Relaxed structures from a DFT study of interstitial O at the coincidence interface of Al3Sc(111) with Ta-terminated WC-type TaN(0001)

They can include metastable forms and reference structures, such as a clean host or a free molecule. Learned potentials proposed many of the starting structures, and made any amorphous part.

A periodic cell (Al54N36OSc18Ta48), relaxed in r2SCAN with the first 36 atoms held:
157
Lattice="8.6688 5.0049 0 -8.6688 5.0049 0 -2.8896 1.6683 25.4146" pbc="T T T"
N -4.333 2.505 21.137
N -1.443 2.498 21.141
N -8.674 5.012 21.141
N -5.771 5.012 21.141
N -2.895 5.012 21.141
N 0.008 5.012 21.141
N 2.885 5.012 21.141
N -7.223 7.51 21.137
N -4.333 7.503 21.141
N -1.443 7.51 21.137
N 1.446 7.503 21.141
N -2.881 10.017 21.141
Ta -5.78 3.341 22.597
Ta -2.886 3.341 22.597
Ta -0.001 3.341 22.597
Ta -10.112 5.842 22.645
Ta -7.223 5.839 22.597
Ta -4.333 5.842 22.645
Ta -1.443 5.839 22.597
Ta 1.446 5.842 22.645
Ta 4.336 5.839 22.597
Ta -5.775 8.346 22.597
Ta -2.89 8.346 22.597
Ta 0.004 8.346 22.597
Al -1.443 2.571 24.921
Al -8.611 4.975 24.921
Al -5.834 4.975 24.921
Al -2.831 4.975 24.921
Al -0.055 4.975 24.921
Al 2.948 4.975 24.921
Al -4.333 7.576 24.921
Al 1.446 7.576 24.921
Al -2.945 9.98 24.921
Sc -4.333 2.505 25.113
Sc -7.223 7.51 25.113
Sc -1.443 7.51 25.113
Sc -7.222 4.171 1.949
Sc -1.446 4.175 1.948
Sc 4.339 4.175 1.947
Al -2.906 1.684 1.975
Al 0.021 1.683 1.985
Al 1.446 4.149 1.985
Al -4.334 4.151 1.975
Al -5.797 6.688 1.985
Al -2.87 6.689 1.975
Al -0.018 6.685 1.975
Al 2.911 6.685 1.975
Al -1.442 9.156 1.975
Sc -4.332 2.506 4.311
Al -1.444 2.515 4.345
Sc 1.447 2.505 4.345
Al -8.659 5.002 4.346
Al -5.784 5.002 4.346
Al -2.889 5.01 4.341
Al -0.007 5.005 4.346
Al 2.9 5.005 4.345
Al 5.784 5.01 4.342
Al -4.331 7.52 4.344
Sc -1.442 7.511 4.311
Al 1.447 7.508 4.341
Sc -1.424 0.849 6.711
Al -2.898 3.349 6.683
Al -0.027 3.357 6.696
Al 2.922 3.357 6.696
Al -7.22 5.809 6.694
Sc 1.448 5.821 6.712
Al 4.351 5.85 6.683
Sc -4.349 5.855 6.711
Al -1.455 5.85 6.683
Al 0.005 8.331 6.683
Al 2.89 8.331 6.683
Al -2.875 8.353 6.683
Al -2.89 1.692 9.049
Al -4.346 4.165 9.05
Al -2.884 6.696 9.047
Al -0.013 6.671 9.049
Al 2.909 6.671 9.048
Al -0.128 1.599 9.114
Sc -1.522 4.222 9.076
Sc 4.418 4.223 9.074
Al 1.449 4.324 9.112
Al -5.646 6.604 9.113
Sc 1.448 9.089 9.077
Al -1.427 9.17 9.05
O 1.448 2.505 9.336
Sc -4.332 2.507 11.348
Sc -1.442 7.511 11.349
Sc 1.448 2.507 11.448
Al -1.44 2.539 11.562
Al -8.637 4.994 11.563
Al -5.806 4.994 11.562
Al -2.866 4.997 11.58
Al -0.025 4.991 11.563
Al 2.92 4.99 11.563
Al 5.761 4.997 11.579
Al -4.334 7.546 11.563
Al 1.448 7.535 11.581
Ta -10.109 5.844 13.825
Ta -4.335 5.844 13.825
Ta 1.447 5.839 13.826
Ta -5.776 3.343 13.911
Ta -2.886 3.338 13.911
Ta 0.001 3.341 13.931
Ta -7.222 5.841 13.93
Ta -1.44 5.842 13.911
Ta 4.334 5.843 13.911
Ta -5.776 8.346 13.931
Ta -2.889 8.343 13.912
Ta 0.001 8.348 13.911
N -4.333 2.506 15.375
N -1.445 2.5 15.366
N -8.673 5.009 15.366
N -5.771 5.009 15.366
N -2.89 5.009 15.355
N 0.006 5.013 15.365
N 2.888 5.013 15.365
N -7.222 7.51 15.39
N -4.33 7.505 15.365
N -1.443 7.511 15.375
N 1.447 7.508 15.355
N -2.886 10.015 15.355
Ta -5.777 3.339 16.801
Ta -2.888 3.34 16.801
Ta 0.002 3.34 16.807
Ta -10.113 5.842 16.794
Ta -7.222 5.843 16.807
Ta -4.332 5.842 16.794
Ta -1.443 5.843 16.801
Ta 1.447 5.843 16.794
Ta 4.336 5.843 16.801
Ta -5.777 8.345 16.807
Ta -2.887 8.345 16.801
Ta 0.001 8.345 16.801
N -4.333 2.506 18.253
N -1.444 2.503 18.253
N -8.67 5.009 18.253
N -5.774 5.009 18.253
N -2.89 5.01 18.251
N 0.004 5.011 18.253
N 2.889 5.011 18.253
N -7.222 7.511 18.258
N -4.332 7.508 18.253
N -1.443 7.511 18.253
N 1.447 7.508 18.252
N -2.885 10.015 18.252
Ta -5.778 3.34 19.703
Ta -2.888 3.34 19.702
Ta 0.001 3.34 19.704
Ta -10.112 5.842 19.707
Ta -7.222 5.842 19.704
Ta -4.332 5.842 19.707
Ta -1.443 5.842 19.702
Ta 1.447 5.843 19.707
Ta 4.336 5.842 19.702
Ta -5.777 8.345 19.704
Ta -2.888 8.345 19.703
Ta 0.002 8.345 19.702

A slab (Al54N36OSc18Ta48), relaxed in r2SCAN with the first 36 atoms held:
157
Lattice="8.6688 5.0049 0 -8.6688 5.0049 0 0 0 36.1" pbc="T T F"
N -0.005 0.007 13.74
N -4.333 2.506 13.737
N -1.443 2.498 13.74
N 1.446 2.506 13.737
N -5.771 5.012 13.74
N -2.895 5.012 13.74
N 0.008 5.012 13.74
N 2.885 5.012 13.74
N 5.788 5.012 13.74
N -4.333 7.503 13.74
N -1.443 7.511 13.737
N 1.446 7.503 13.74
Ta -1.443 0.837 15.244
Ta 1.446 0.835 15.197
Ta -5.78 3.341 15.197
Ta -2.886 3.341 15.197
Ta -0.001 3.341 15.197
Ta 2.894 3.341 15.197
Ta 5.779 3.341 15.197
Ta -4.333 5.842 15.244
Ta -1.443 5.84 15.197
Ta 1.447 5.842 15.244
Ta 4.336 5.84 15.197
Ta 0.004 8.346 15.197
Al -1.443 2.571 17.52
Al 4.336 2.571 17.52
Al -8.611 4.976 17.52
Al -5.834 4.976 17.52
Al -2.831 4.976 17.52
Al -0.055 4.976 17.52
Al 2.948 4.976 17.52
Al 5.724 4.976 17.52
Al 1.446 7.576 17.52
Sc -4.333 2.506 17.713
Sc 1.446 2.506 17.713
Sc -1.443 7.511 17.713
O -0.001 5.013 5.296
Ta -1.444 0.839 6.5
Ta 1.446 0.839 6.499
Ta -5.779 3.34 6.499
Ta -2.911 3.329 6.511
Ta 0.001 3.337 6.483
Ta 2.913 3.328 6.511
Ta 5.783 3.341 6.499
Ta -4.333 5.841 6.499
Ta -1.446 5.844 6.483
Ta 1.45 5.844 6.483
Ta 4.336 5.841 6.499
Ta 0.001 8.371 6.51
N -4.326 2.51 7.972
N -1.438 2.501 7.972
N 1.441 2.501 7.972
N 4.33 2.51 7.972
N -5.778 5.008 7.972
N -2.89 5.016 7.973
N 0.002 5.008 7.964
N 2.893 5.015 7.972
N 5.781 5.009 7.973
N -1.451 7.509 7.972
N 1.453 7.509 7.972
N 0.002 10.006 7.972
Ta -1.443 0.836 9.398
Ta 1.446 0.835 9.397
Ta -5.776 3.34 9.397
Ta -2.884 3.343 9.396
Ta 0.001 3.337 9.395
Ta 2.887 3.343 9.397
Ta 5.779 3.341 9.397
Ta -4.334 5.844 9.398
Ta -1.446 5.844 9.395
Ta 1.449 5.844 9.396
Ta 4.338 5.844 9.397
Ta 0.002 8.34 9.396
N 0.002 5.009 10.849
N 0.001 0.002 10.851
N -4.331 2.507 10.851
N -1.442 2.505 10.852
N 1.445 2.506 10.851
N 4.334 2.506 10.852
N -5.777 5.009 10.85
N -2.889 5.01 10.852
N 2.89 5.01 10.852
N 5.782 5.009 10.85
N -1.444 7.51 10.851
N 1.447 7.509 10.852
Ta -1.443 0.837 12.307
Ta 1.446 0.837 12.302
Ta -5.777 3.34 12.302
Ta -2.888 3.34 12.302
Ta 0.002 3.34 12.301
Ta 2.891 3.34 12.302
Ta 5.781 3.34 12.302
Ta -4.333 5.843 12.307
Ta -1.443 5.843 12.301
Ta 1.446 5.842 12.307
Ta 4.336 5.843 12.302
Ta 0.001 8.345 12.302
Sc -1.443 0.838 19.963
Al -5.795 3.351 20.004
Al -2.871 3.352 20.003
Al -0.016 3.351 20.004
Al 2.908 3.352 20.003
Al 5.763 3.351 20.003
Al -7.223 5.82 20.001
Sc -4.333 5.843 19.963
Al -1.444 5.82 20.001
Sc 1.446 5.843 19.963
Al 4.335 5.82 20.001
Al 0.019 8.357 20.003
Al -2.888 1.673 22.372
Al -0.004 1.673 22.373
Al 2.892 1.673 22.372
Sc -7.224 4.177 22.351
Al -4.335 4.182 22.372
Sc -1.446 4.177 22.351
Al 1.444 4.182 22.371
Sc 4.334 4.177 22.351
Al 7.224 4.182 22.371
Al -2.894 6.678 22.372
Al 0.002 6.678 22.372
Al 2.885 6.678 22.373
Al -0.001 0.009 24.733
Sc -4.337 2.512 24.744
Al -1.447 2.513 24.734
Sc 1.442 2.513 24.744
Al 4.332 2.513 24.734
Al -5.782 5.013 24.733
Al -2.89 5.013 24.733
Al -0.002 5.013 24.733
Al 2.889 5.014 24.733
Al 5.776 5.013 24.733
Sc -1.447 7.518 24.744
Al 1.442 7.518 24.734
Sc -1.45 0.848 27.071
Al 1.44 0.879 27.135
Al -5.759 3.335 27.138
Al -2.92 3.334 27.139
Al 0.02 3.335 27.138
Al 2.859 3.334 27.139
Sc -4.339 5.852 27.071
Al -1.449 5.884 27.136
Sc 1.44 5.852 27.071
Al 4.33 5.884 27.136
Al -2.869 8.34 27.138
Al -0.03 8.339 27.139
Sc -7.23 4.19 29.421
Sc -1.452 4.19 29.423
Sc 4.328 4.189 29.421
Al -2.922 1.701 29.59
Al 0.019 1.702 29.593
Al 2.857 1.702 29.589
Al -4.341 4.16 29.593
Al 1.438 4.16 29.592
Al -2.87 6.706 29.594
Al -0.032 6.706 29.589
Al 2.909 6.707 29.595
Al -1.451 9.164 29.593

A slab (Al54N36OSc18Ta48), relaxed in r2SCAN with the first 36 atoms held:
157
Lattice="8.6688 5.0049 0 -8.6688 5.0049 0 0 0 36.1" pbc="T T F"
N -0.005 0.007 13.74
N -4.333 2.506 13.737
N -1.443 2.498 13.74
N 1.446 2.506 13.737
N -5.771 5.012 13.74
N -2.895 5.012 13.74
N 0.008 5.012 13.74
N 2.885 5.012 13.74
N 5.788 5.012 13.74
N -4.333 7.503 13.74
N -1.443 7.511 13.737
N 1.446 7.503 13.74
Ta -1.443 0.837 15.244
Ta 1.446 0.835 15.197
Ta -5.78 3.341 15.197
Ta -2.886 3.341 15.197
Ta -0.001 3.341 15.197
Ta 2.894 3.341 15.197
Ta 5.779 3.341 15.197
Ta -4.333 5.842 15.244
Ta -1.443 5.84 15.197
Ta 1.447 5.842 15.244
Ta 4.336 5.84 15.197
Ta 0.004 8.346 15.197
Al -1.443 2.571 17.52
Al 4.336 2.571 17.52
Al -8.611 4.976 17.52
Al -5.834 4.976 17.52
Al -2.831 4.976 17.52
Al -0.055 4.976 17.52
Al 2.948 4.976 17.52
Al 5.724 4.976 17.52
Al 1.446 7.576 17.52
Sc -4.333 2.506 17.713
Sc 1.446 2.506 17.713
Sc -1.443 7.511 17.713
O -1.446 2.512 5.296
Ta -1.443 0.835 6.484
Ta -5.778 3.339 6.499
Ta -2.891 3.342 6.484
Ta 0.004 3.341 6.483
Ta 2.891 3.34 6.5
Ta 5.78 3.342 6.5
Ta -7.201 5.831 6.512
Ta -4.332 5.844 6.5
Ta 1.444 5.843 6.499
Ta 4.313 5.831 6.511
Ta -1.444 5.869 6.511
Ta 0.001 8.346 6.5
N -4.335 2.513 7.973
N -1.443 2.506 7.965
N 1.448 2.513 7.973
N 4.336 2.506 7.973
N -5.784 5.012 7.972
N -2.896 5.006 7.973
N 0.009 5.006 7.972
N 2.897 5.013 7.972
N 5.786 5.004 7.972
N 8.665 5.004 7.972
N -1.444 7.503 7.972
N 1.446 7.511 7.973
Ta -1.443 0.835 9.396
Ta 1.442 0.84 9.397
Ta -5.78 3.342 9.397
Ta -2.891 3.342 9.395
Ta 0.004 3.342 9.395
Ta 2.893 3.342 9.397
Ta 5.781 3.338 9.397
Ta -4.335 5.843 9.398
Ta -1.443 5.837 9.397
Ta 1.448 5.843 9.398
Ta 4.34 5.845 9.397
Ta 0.001 8.343 9.397
N -1.443 2.505 10.85
N -0.001 0.004 10.852
N -4.333 2.507 10.851
N 1.446 2.507 10.852
N 4.336 2.505 10.851
N -5.779 5.01 10.852
N -2.89 5.008 10.852
N 0.003 5.008 10.852
N 2.892 5.01 10.852
N 5.783 5.009 10.852
N -1.443 7.509 10.851
N 1.446 7.51 10.85
Ta -1.443 0.838 12.307
Ta 1.446 0.838 12.302
Ta -5.778 3.34 12.302
Ta -2.888 3.34 12.301
Ta 0.001 3.34 12.301
Ta 2.891 3.34 12.302
Ta 5.781 3.34 12.302
Ta -4.333 5.843 12.307
Ta -1.443 5.843 12.302
Ta 1.447 5.843 12.307
Ta 4.336 5.843 12.302
Ta 0.001 8.345 12.302
Sc -1.443 0.837 19.963
Al -5.795 3.351 20.003
Al -2.871 3.352 20.003
Al -0.016 3.35 20.003
Al 2.908 3.352 20.003
Al 5.763 3.35 20.003
Al -7.223 5.819 20.001
Sc -4.333 5.842 19.963
Al -1.444 5.819 20.001
Sc 1.446 5.842 19.963
Al 4.335 5.819 20.001
Al 0.019 8.357 20.003
Al -2.887 1.672 22.372
Al -0.004 1.672 22.372
Al 2.892 1.672 22.372
Sc -7.224 4.176 22.351
Al -4.335 4.181 22.371
Sc -1.445 4.176 22.351
Al 1.445 4.181 22.371
Sc 4.334 4.176 22.351
Al 7.224 4.181 22.371
Al -2.894 6.676 22.372
Al 0.003 6.677 22.372
Al 2.885 6.677 22.372
Al 0 0.007 24.732
Sc -4.337 2.511 24.743
Al -1.447 2.512 24.733
Sc 1.442 2.511 24.743
Al 4.332 2.512 24.733
Al -5.782 5.012 24.732
Al -2.89 5.012 24.732
Al -0.002 5.012 24.732
Al 2.889 5.012 24.732
Al 5.777 5.012 24.732
Sc -1.447 7.516 24.743
Al 1.443 7.517 24.733
Sc -1.45 0.846 27.07
Al 1.441 0.878 27.134
Al -5.759 3.334 27.137
Al -2.919 3.332 27.137
Al 0.021 3.333 27.137
Al 2.86 3.332 27.137
Sc -4.339 5.851 27.07
Al -1.449 5.883 27.134
Sc 1.44 5.851 27.07
Al 4.33 5.883 27.134
Al -2.869 8.338 27.137
Al -0.03 8.337 27.137
Sc -7.23 4.188 29.419
Sc -1.451 4.188 29.419
Sc 4.328 4.188 29.419
Al -2.922 1.7 29.588
Al 0.019 1.7 29.593
Al 2.857 1.7 29.588
Al -4.34 4.158 29.591
Al 1.439 4.158 29.591
Al -2.87 6.705 29.593
Al -0.032 6.704 29.588
Al 2.909 6.704 29.593
Al -1.451 9.163 29.591

A slab (Al54N36OSc18Ta48), relaxed in r2SCAN with the first 36 atoms held:
157
Lattice="8.6688 5.0049 0 -8.6688 5.0049 0 0 0 36.1" pbc="T T F"
N -0.005 0.007 13.74
N -4.333 2.506 13.737
N -1.443 2.498 13.74
N 1.446 2.506 13.737
N -5.771 5.012 13.74
N -2.895 5.012 13.74
N 0.008 5.012 13.74
N 2.885 5.012 13.74
N 5.788 5.012 13.74
N -4.333 7.503 13.74
N -1.443 7.511 13.737
N 1.446 7.503 13.74
Ta -1.443 0.837 15.244
Ta 1.446 0.835 15.197
Ta -5.78 3.341 15.197
Ta -2.886 3.341 15.197
Ta -0.001 3.341 15.197
Ta 2.894 3.341 15.197
Ta 5.779 3.341 15.197
Ta -4.333 5.842 15.244
Ta -1.443 5.84 15.197
Ta 1.447 5.842 15.244
Ta 4.336 5.84 15.197
Ta 0.004 8.346 15.197
Al -1.443 2.571 17.52
Al 4.336 2.571 17.52
Al -8.611 4.976 17.52
Al -5.834 4.976 17.52
Al -2.831 4.976 17.52
Al -0.055 4.976 17.52
Al 2.948 4.976 17.52
Al 5.724 4.976 17.52
Al 1.446 7.576 17.52
Sc -4.333 2.506 17.713
Sc 1.446 2.506 17.713
Sc -1.443 7.511 17.713
Ta -1.444 0.838 6.499
Ta 1.446 0.838 6.499
Ta -5.778 3.34 6.499
Ta -2.888 3.34 6.499
Ta 0.001 3.34 6.499
Ta 2.891 3.34 6.499
Ta 5.78 3.34 6.499
Ta -4.333 5.843 6.499
Ta -1.444 5.843 6.499
Ta 1.446 5.843 6.499
Ta 4.336 5.843 6.499
Ta 0.001 8.345 6.499
N 0.001 0.004 7.973
N -4.333 2.506 7.973
N -1.443 2.506 7.973
N 1.446 2.506 7.973
N 4.336 2.506 7.973
N -5.778 5.009 7.973
N -2.888 5.009 7.973
N 0.001 5.009 7.973
N 2.891 5.009 7.973
N 5.781 5.009 7.973
N -1.443 7.511 7.973
N 1.446 7.511 7.973
Ta -1.443 0.838 9.397
Ta 1.446 0.838 9.396
Ta -5.778 3.34 9.396
Ta -2.888 3.34 9.396
Ta 0.001 3.34 9.396
Ta 2.891 3.34 9.396
Ta 5.781 3.34 9.396
Ta -4.333 5.843 9.397
Ta -1.443 5.843 9.396
Ta 1.446 5.843 9.397
Ta 4.336 5.843 9.396
Ta 0.001 8.345 9.396
N 0 0.004 10.852
N -4.333 2.506 10.851
N -1.443 2.505 10.851
N 1.446 2.506 10.851
N 4.336 2.505 10.852
N -5.777 5.009 10.852
N -2.889 5.009 10.852
N 0.002 5.009 10.852
N 2.89 5.009 10.852
N 5.782 5.009 10.852
N -1.443 7.511 10.851
N 1.446 7.51 10.851
Ta -1.443 0.838 12.307
Ta 1.446 0.838 12.301
Ta -5.778 3.34 12.302
Ta -2.888 3.34 12.302
Ta 0.002 3.34 12.302
Ta 2.891 3.34 12.302
Ta 5.781 3.34 12.302
Ta -4.333 5.843 12.307
Ta -1.443 5.843 12.302
Ta 1.446 5.842 12.307
Ta 4.336 5.843 12.302
Ta 0.001 8.345 12.301
Sc -1.443 0.838 19.962
Al -5.797 3.35 20.002
Al -2.871 3.351 20.002
Al -0.017 3.351 20.002
Al 2.909 3.352 20.002
Al 5.764 3.35 20.003
Al -7.224 5.819 20
Sc -4.334 5.842 19.965
Al -1.443 5.819 20
Sc 1.446 5.842 19.962
Al 4.335 5.819 20
Al 0.016 8.355 20.004
Sc -1.445 4.176 22.35
Al -2.887 1.673 22.37
Al -0.004 1.671 22.369
Al 2.892 1.671 22.373
Sc -7.225 4.176 22.354
Al -4.335 4.18 22.371
Al 1.446 4.18 22.37
Sc 4.335 4.176 22.351
Al 7.224 4.179 22.37
Al -2.891 6.678 22.366
Al 0.002 6.677 22.371
Al 2.885 6.677 22.369
Al 0 0.004 24.737
Sc -4.344 2.514 24.745
Al -1.448 2.512 24.727
Sc 1.441 2.502 24.746
Al 4.334 2.511 24.724
Al -5.786 5.01 24.738
Al -2.89 5.013 24.724
Al 0 5.01 24.726
Al 2.888 5.011 24.726
Al 5.777 5.015 24.726
Sc -1.446 7.516 24.742
Al 1.439 7.517 24.738
Sc -1.477 0.86 27.064
Al -2.919 3.348 27.102
Al 0.012 3.321 27.126
Al 2.872 3.322 27.103
Sc 1.441 5.817 27.064
Sc -4.313 5.865 27.065
Al -1.43 5.885 27.122
Al 4.316 5.88 27.122
Al -2.855 8.351 27.123
Al 1.443 0.869 27.174
Al -5.763 3.338 27.179
Al -0.022 8.34 27.157
Sc -1.466 4.194 29.392
Sc 4.328 4.167 29.39
Al -0.063 1.703 29.542
Sc -7.199 4.204 29.526
Al 2.878 6.63 29.539
Al -2.806 6.738 29.513
Al -2.96 1.713 29.61
Al 1.432 4.116 29.609
Al 7.208 4.173 29.617
Al -0.022 6.685 29.615
Al 2.88 1.746 29.658
Al -4.286 4.154 29.654
O -5.628 5.11 30.434

A slab (Al54N36OSc18Ta48), relaxed in r2SCAN with the first 36 atoms held:
157
Lattice="8.6688 5.0049 0 -8.6688 5.0049 0 0 0 36.1" pbc="T T F"
N -0.005 0.007 13.74
N -4.333 2.506 13.737
N -1.443 2.498 13.74
N 1.446 2.506 13.737
N -5.771 5.012 13.74
N -2.895 5.012 13.74
N 0.008 5.012 13.74
N 2.885 5.012 13.74
N 5.788 5.012 13.74
N -4.333 7.503 13.74
N -1.443 7.511 13.737
N 1.446 7.503 13.74
Ta -1.443 0.837 15.244
Ta 1.446 0.835 15.197
Ta -5.78 3.341 15.197
Ta -2.886 3.341 15.197
Ta -0.001 3.341 15.197
Ta 2.894 3.341 15.197
Ta 5.779 3.341 15.197
Ta -4.333 5.842 15.244
Ta -1.443 5.84 15.197
Ta 1.447 5.842 15.244
Ta 4.336 5.84 15.197
Ta 0.004 8.346 15.197
Al -1.443 2.571 17.52
Al 4.336 2.571 17.52
Al -8.611 4.976 17.52
Al -5.834 4.976 17.52
Al -2.831 4.976 17.52
Al -0.055 4.976 17.52
Al 2.948 4.976 17.52
Al 5.724 4.976 17.52
Al 1.446 7.576 17.52
Sc -4.333 2.506 17.713
Sc 1.446 2.506 17.713
Sc -1.443 7.511 17.713
Ta -1.444 0.838 6.499
Ta 1.446 0.838 6.499
Ta -5.778 3.34 6.499
Ta -2.889 3.34 6.499
Ta 0.001 3.34 6.499
Ta 2.891 3.34 6.499
Ta 5.78 3.34 6.499
Ta -4.333 5.843 6.499
Ta -1.444 5.843 6.499
Ta 1.446 5.843 6.499
Ta 4.336 5.843 6.499
Ta 0.001 8.345 6.499
N 0.001 0.004 7.973
N -4.333 2.506 7.973
N -1.443 2.506 7.973
N 1.446 2.506 7.973
N 4.336 2.506 7.973
N -5.778 5.009 7.973
N -2.888 5.009 7.973
N 0.001 5.009 7.973
N 2.891 5.009 7.973
N 5.781 5.009 7.973
N -1.444 7.511 7.973
N 1.446 7.511 7.973
Ta -1.443 0.838 9.397
Ta 1.446 0.838 9.396
Ta -5.778 3.34 9.396
Ta -2.888 3.34 9.396
Ta 0.001 3.34 9.396
Ta 2.891 3.34 9.396
Ta 5.78 3.34 9.396
Ta -4.333 5.843 9.397
Ta -1.444 5.843 9.396
Ta 1.446 5.843 9.397
Ta 4.336 5.843 9.396
Ta 0.001 8.345 9.396
N 0 0.004 10.852
N -4.333 2.506 10.851
N -1.443 2.505 10.852
N 1.446 2.506 10.851
N 4.336 2.505 10.852
N -5.777 5.009 10.852
N -2.889 5.009 10.852
N 0.002 5.009 10.852
N 2.89 5.009 10.852
N 5.781 5.009 10.852
N -1.443 7.511 10.851
N 1.446 7.51 10.852
Ta -1.443 0.838 12.307
Ta 1.446 0.838 12.302
Ta -5.778 3.34 12.302
Ta -2.888 3.34 12.302
Ta 0.001 3.34 12.302
Ta 2.891 3.34 12.302
Ta 5.781 3.34 12.302
Ta -4.333 5.843 12.307
Ta -1.444 5.843 12.302
Ta 1.446 5.842 12.307
Ta 4.336 5.843 12.301
Ta 0.001 8.345 12.302
Sc -1.442 0.837 19.964
Al -5.795 3.349 20.001
Al -2.87 3.35 20.003
Al 5.762 3.349 20.003
Al -0.017 3.352 20.002
Al 2.91 3.353 20.001
Al -7.223 5.821 20.001
Sc -4.334 5.841 19.964
Al -1.444 5.819 20.002
Sc 1.446 5.842 19.962
Al 4.337 5.819 20.002
Al 0.019 8.355 20
Sc -7.224 4.173 22.348
Al -2.883 1.669 22.371
Al -0.001 1.669 22.368
Al 2.891 1.67 22.367
Al -4.333 4.176 22.366
Sc -1.447 4.173 22.353
Al 1.445 4.184 22.369
Sc 4.337 4.174 22.353
Al 7.223 4.176 22.366
Al -2.896 6.674 22.371
Al 0 6.674 22.369
Al 2.889 6.673 22.37
Al -0.001 0.001 24.723
Sc -4.326 2.503 24.734
Al -1.44 2.505 24.736
Sc 1.443 2.518 24.728
Al 4.327 2.506 24.736
Al -5.778 5.006 24.724
Al -2.896 5.008 24.742
Al -0.005 5.016 24.732
Al 2.893 5.016 24.732
Al 5.785 5.008 24.74
Sc -1.455 7.508 24.735
Al 1.444 7.513 24.732
Al 1.442 0.836 27.03
Sc -1.416 0.829 27.105
Al -2.893 3.32 27.13
Al 0.033 3.339 27.132
Al 2.849 3.338 27.132
Sc -4.37 5.834 27.105
Al -1.459 5.887 27.132
Sc 1.441 5.857 27.075
Al 4.343 5.887 27.132
Al -2.893 8.325 27.128
Al -0.033 8.319 27.115
Al 2.916 8.319 27.114
Sc -1.434 4.213 29.413
Sc 4.312 4.212 29.412
Sc -7.23 4.252 29.433
Al -4.285 4.086 29.502
Al -1.504 9.09 29.503
Al -2.886 1.695 29.63
Al -0.045 1.823 29.645
Al 2.923 1.822 29.641
Al 1.439 4.284 29.617
Al -2.904 6.701 29.635
Al -0.037 6.718 29.623
Al 2.916 6.718 29.625
O 1.439 1.05 30.357
